Relaxed structures: Fm-3m MgO(100) on I-43m Li3NbO4(100)

8 cells of MgO(100) on 1 of Li3NbO4(100), with [010] along [001]; the film is strained by −0.1% and −0.1% in the plane and +0.3% along its normal. The learned potential PET-MAD placed the film on the substrate, for up to three pairs of terminations. DFT then relaxed up to 6 Å on each side of the interface, with the rest of the substrate held and the rest of the film rigid, and the same atoms of each slab alone.

The strained slab of Fm-3m MgO(100) alone (72 Mg and 72 O atoms), relaxed in r2SCAN+rVV10:
144
Lattice="8.3594 0 0 0 8.3594 0 0 0 30.24" pbc="T T F"
O 1.046 1.05 6.691
Mg 3.136 1.05 6.731
O 5.226 1.05 6.691
Mg 7.315 1.05 6.731
Mg 1.046 3.14 6.731
O 3.136 3.14 6.691
Mg 5.226 3.14 6.731
O 7.315 3.14 6.691
O 1.046 5.23 6.691
Mg 3.136 5.23 6.731
O 5.226 5.23 6.691
Mg 7.315 5.23 6.731
Mg 1.046 7.32 6.731
O 3.136 7.32 6.691
Mg 5.226 7.32 6.731
O 7.315 7.32 6.691
Mg 1.046 1.051 8.813
O 3.136 1.051 8.82
Mg 5.226 1.051 8.813
O 7.315 1.051 8.82
O 1.046 3.14 8.82
Mg 3.136 3.14 8.813
O 5.226 3.14 8.82
Mg 7.315 3.14 8.813
Mg 1.046 5.23 8.813
O 3.136 5.23 8.82
Mg 5.226 5.23 8.813
O 7.315 5.23 8.82
O 1.046 7.32 8.82
Mg 3.136 7.32 8.813
O 5.226 7.32 8.82
Mg 7.315 7.32 8.813
O 1.046 1.051 10.919
Mg 3.136 1.051 10.92
O 5.226 1.051 10.919
Mg 7.316 1.051 10.92
Mg 1.046 3.14 10.92
O 3.136 3.14 10.919
Mg 5.226 3.14 10.92
O 7.315 3.14 10.919
O 1.046 5.23 10.919
Mg 3.136 5.23 10.92
O 5.226 5.23 10.919
Mg 7.316 5.23 10.92
Mg 1.046 7.32 10.92
O 3.136 7.32 10.919
Mg 5.226 7.32 10.92
O 7.315 7.32 10.919
Mg 1.046 1.051 13.022
O 3.136 1.051 13.022
Mg 5.226 1.051 13.022
O 7.316 1.051 13.022
O 1.046 3.141 13.022
Mg 3.136 3.141 13.022
O 5.226 3.141 13.022
Mg 7.316 3.141 13.022
Mg 1.046 5.231 13.022
O 3.136 5.231 13.022
Mg 5.226 5.231 13.022
O 7.316 5.231 13.022
O 1.046 7.32 13.022
Mg 3.136 7.32 13.022
O 5.226 7.32 13.022
Mg 7.316 7.32 13.022
O 1.046 1.051 15.12
Mg 3.136 1.051 15.12
O 5.226 1.051 15.12
Mg 7.316 1.051 15.12
Mg 1.046 3.141 15.12
O 3.136 3.141 15.12
Mg 5.226 3.141 15.12
O 7.316 3.141 15.12
O 1.046 5.231 15.12
Mg 3.136 5.231 15.12
O 5.226 5.231 15.12
Mg 7.316 5.231 15.12
Mg 1.046 7.32 15.12
O 3.136 7.32 15.12
Mg 5.226 7.32 15.12
O 7.316 7.32 15.12
Mg 1.046 1.051 17.219
O 3.136 1.051 17.219
Mg 5.226 1.051 17.219
O 7.316 1.051 17.219
O 1.046 3.141 17.219
Mg 3.136 3.141 17.219
O 5.226 3.141 17.219
Mg 7.316 3.141 17.219
Mg 1.046 5.231 17.219
O 3.136 5.231 17.219
Mg 5.226 5.231 17.219
O 7.316 5.231 17.219
O 1.046 7.32 17.219
Mg 3.136 7.32 17.219
O 5.226 7.32 17.219
Mg 7.316 7.32 17.219
O 1.045 1.049 19.303
Mg 3.135 1.049 19.32
O 5.224 1.049 19.303
Mg 7.314 1.049 19.32
Mg 1.045 3.139 19.32
O 3.134 3.139 19.303
Mg 5.224 3.139 19.32
O 7.314 3.139 19.303
O 1.045 5.229 19.303
Mg 3.135 5.229 19.32
O 5.224 5.229 19.303
Mg 7.314 5.229 19.32
Mg 1.045 7.319 19.32
O 3.134 7.319 19.303
Mg 5.224 7.319 19.32
O 7.314 7.319 19.303
Mg 1.045 1.049 21.416
O 3.134 1.049 21.397
Mg 5.224 1.049 21.416
O 7.314 1.049 21.397
O 1.044 3.138 21.397
Mg 3.135 3.138 21.416
O 5.224 3.138 21.397
Mg 7.314 3.138 21.416
Mg 1.045 5.228 21.416
O 3.134 5.228 21.397
Mg 5.224 5.228 21.416
O 7.314 5.228 21.397
O 1.044 7.318 21.397
Mg 3.135 7.318 21.416
O 5.224 7.318 21.397
Mg 7.314 7.318 21.416
O 1.045 1.048 23.521
Mg 3.135 1.047 23.505
O 5.225 1.048 23.521
Mg 7.315 1.047 23.505
Mg 1.045 3.137 23.505
O 3.135 3.138 23.521
Mg 5.225 3.137 23.505
O 7.315 3.138 23.521
O 1.045 5.228 23.521
Mg 3.135 5.227 23.505
O 5.225 5.228 23.521
Mg 7.315 5.227 23.505
Mg 1.045 7.317 23.505
O 3.135 7.317 23.521
Mg 5.225 7.317 23.505
O 7.315 7.317 23.521
